Relaxed surfaces of Ca8F14S4BiY (P4mm)

Miller indices refer to the conventional cell with roughly a = 3.9 Å, c = 29.5 Å. A slab's termination, or an adsorbate's site, needn't be the most stable one. Unless it was free, the lattice is the bulk crystal's, which may come from another functional.

A (001) slab (1 Bi, 8 Ca, 14 F, 4 S and 1 Y atoms), relaxed in r2SCAN+rVV10 with the first 21 atoms held:
28
Lattice="3.8539 0 0 0 3.8539 0 0 0 42.677" pbc="T T F"
F 1.927 0 13.195
F 0 1.927 13.195
Ca 1.927 1.927 14.505
F 1.927 0 15.883
F 0 1.927 15.883
Ca 0 0 17.207
F 1.927 0 18.583
F 0 1.927 18.583
Ca 1.927 1.927 19.907
F 1.927 0 21.283
F 0 1.927 21.283
Ca 0 0 22.607
F 1.927 0 23.983
F 0 1.927 23.983
Ca 1.927 1.927 25.306
F 1.927 0 26.682
F 0 1.927 26.682
Ca 0 0 28.007
F 1.927 0 29.373
F 0 1.927 29.373
Ca 1.927 1.927 30.682
S 0 0 7.553
Y 1.927 1.927 8.125
S 1.927 1.927 10.592
Ca 0 0 11.85
S 0 0 31.914
Bi 0 0 34.401
S 1.927 1.927 34.881
